Relaxed structures from a DFT study of the gas-phase reaction HCl + Si(O)(OSiH3)2 → SiCl(OH)(OSiH3)2; second reactant: a molecular model of a silanone, surface modeled: silica

They can include metastable forms and fragments. Learned potentials proposed many of the starting structures.

A free molecule (1 Cl, 7 H, 3 O and 3 Si atoms, singlet), relaxed in ωB97X-D3(BJ):
14
pbc="F F F"
O 2.529 0.042 0.098
H 3.082 -0.737 0.209
Si 0.926 -0.171 -0.032
Cl 0.47 -1.16 -1.776
O 0.358 -1.063 1.189
Si -1.042 -1.886 1.483
H -1.244 -1.923 2.95
H -0.927 -3.266 0.953
H -2.18 -1.192 0.829
O 0.229 1.277 -0.079
Si -0.408 2.291 -1.213
H -0.61 3.608 -0.565
H 0.525 2.424 -2.359
H -1.707 1.755 -1.687

The reactants' complex (1 Cl, 7 H, 3 O and 3 Si atoms, singlet), relaxed in ωB97X-D3(BJ):
14
pbc="F F F"
Cl 2.062 -2.633 1.435
H 1.449 -1.464 1.647
O 0.614 -0.082 1.603
Si -0.035 0.209 0.256
O -0.946 1.488 -0.023
Si -1.48 2.801 0.865
H -2.329 3.598 -0.046
H -0.307 3.584 1.314
H -2.264 2.311 2.021
O 0.07 -0.664 -1.06
Si 0.681 -2.022 -1.826
H 0.133 -3.228 -1.174
H 0.196 -1.924 -3.223
H 2.156 -1.973 -1.789
